Relaxed structures: Immm Rb2PtS2(011) on P63/mmc MoTe2(0001)

2 cells of Rb2PtS2(011) on 4 of MoTe2(0001), with [100] along [11-20]; the film is strained by +0.8% and −2.6% in the plane and +0.9% along its normal. The learned potential PET-MAD placed the film on the substrate, for up to three pairs of terminations. DFT then relaxed up to 6 Å on each side of the interface, with the rest of the substrate held and the rest of the film rigid, and the same atoms of each slab alone.

The interface (16 Mo, 8 Pt, 16 Rb, 16 S and 32 Te atoms), relaxed in r2SCAN+rVV10:
88
Lattice="3.5458 0 0 0 12.2831 0 0 0 64" pbc="T T F"
Te 1.768 1.024 7.391
Te 3.541 4.094 7.391
Te 1.768 7.165 7.391
Te 3.541 10.236 7.391
Mo 3.539 2.048 9.181
Mo 1.766 5.119 9.181
Mo 3.539 8.19 9.181
Mo 1.766 11.26 9.181
Te 1.767 1.024 10.974
Te 3.54 4.094 10.974
Te 1.767 7.165 10.974
Te 3.54 10.236 10.974
Te 0 2.047 14.452
Te 1.773 5.118 14.452
Te 0 8.189 14.452
Te 1.773 11.259 14.452
Mo 1.773 1.024 16.248
Mo 0 4.094 16.248
Mo 1.773 7.165 16.248
Mo 0 10.236 16.248
Te 0 2.047 18.043
Te 1.773 5.118 18.043
Te 0 8.189 18.043
Te 1.773 11.259 18.043
Te 1.773 1.024 21.572
Te 0 4.094 21.572
Te 1.773 7.165 21.572
Te 0 10.236 21.572
Mo 0 2.047 23.367
Mo 1.773 5.118 23.367
Mo 0 8.189 23.367
Mo 1.773 11.259 23.367
Te 1.773 1.024 25.163
Te 0 4.094 25.163
Te 1.773 7.165 25.163
Te 0 10.236 25.163
Te 0.02 8.17 28.625
Te 1.79 11.255 28.638
Te 0.013 2.034 28.666
Te 1.789 5.084 28.659
Mo 1.793 7.15 30.421
Mo 0.018 10.215 30.428
Mo 1.786 1.005 30.454
Mo 0.015 4.075 30.471
Te 1.788 5.121 32.246
Te 0.021 8.178 32.212
Te 1.791 11.218 32.221
Te 0.011 2.023 32.262
Rb 1.633 0.506 35.497
Rb 3.396 6.566 35.512
S 1.623 3.835 36.024
S 3.401 10.005 35.984
Pt 1.627 9.072 37.221
Pt 3.397 2.917 37.273
S 1.624 1.97 38.513
S 3.4 8.119 38.466
Rb 1.627 5.329 39.068
Rb 3.399 11.46 39.057
Rb 3.398 2.218 41.316
Rb 1.625 8.36 41.316
S 3.399 5.582 41.875
S 1.626 11.724 41.875
Pt 1.627 4.662 43.128
Pt 3.4 10.803 43.128
S 3.4 3.739 44.377
S 1.627 9.881 44.377
Rb 1.626 0.96 44.937
Rb 3.399 7.102 44.937
Rb 1.625 4.001 47.205
Rb 3.398 10.142 47.205
S 3.399 1.223 47.764
S 1.626 7.365 47.764
Pt 1.627 0.303 49.017
Pt 3.4 6.444 49.017
S 1.627 5.522 50.265
S 3.4 11.664 50.265
Rb 3.399 2.743 50.826
Rb 1.626 8.884 50.826
Rb 3.394 5.786 53.057
Rb 1.621 11.928 53.057
S 1.624 2.998 53.665
S 3.397 9.14 53.665
Pt 3.397 2.034 54.892
Pt 1.624 8.175 54.892
S 1.625 1.111 56.136
S 3.398 7.253 56.136
Rb 1.629 4.511 56.626
Rb 3.402 10.653 56.626

The strained slab of Immm Rb2PtS2(011) alone (8 Pt, 16 Rb and 16 S atoms), relaxed in r2SCAN+rVV10:
40
Lattice="3.5458 0 0 0 12.2831 0 0 0 34.56" pbc="T T F"
Rb 1.624 0.462 6.756
Rb 3.397 6.603 6.755
S 1.623 3.851 7.189
S 3.397 9.993 7.189
Pt 3.396 2.929 8.445
Pt 1.625 9.07 8.446
S 1.624 1.977 9.691
S 3.397 8.118 9.691
Rb 1.626 5.313 10.285
Rb 3.397 11.454 10.286
Rb 3.397 2.219 12.524
Rb 1.624 8.361 12.524
S 3.399 5.584 13.083
S 1.626 11.725 13.083
Pt 1.626 4.663 14.336
Pt 3.399 10.804 14.336
S 3.399 3.741 15.585
S 1.626 9.882 15.585
Rb 1.625 0.962 16.146
Rb 3.398 7.103 16.146
Rb 1.624 4.002 18.413
Rb 3.397 10.143 18.413
S 3.399 1.225 18.972
S 1.626 7.366 18.972
Pt 1.626 0.304 20.225
Pt 3.399 6.445 20.225
S 1.626 5.523 21.474
S 3.399 11.665 21.474
Rb 3.398 2.744 22.035
Rb 1.625 8.886 22.035
Rb 3.394 5.787 24.266
Rb 1.621 11.929 24.266
S 1.623 2.999 24.873
S 3.396 9.141 24.873
Pt 3.397 2.035 26.1
Pt 1.624 8.177 26.1
S 1.624 1.113 27.345
S 3.397 7.254 27.345
Rb 1.629 4.512 27.835
Rb 3.401 10.654 27.835
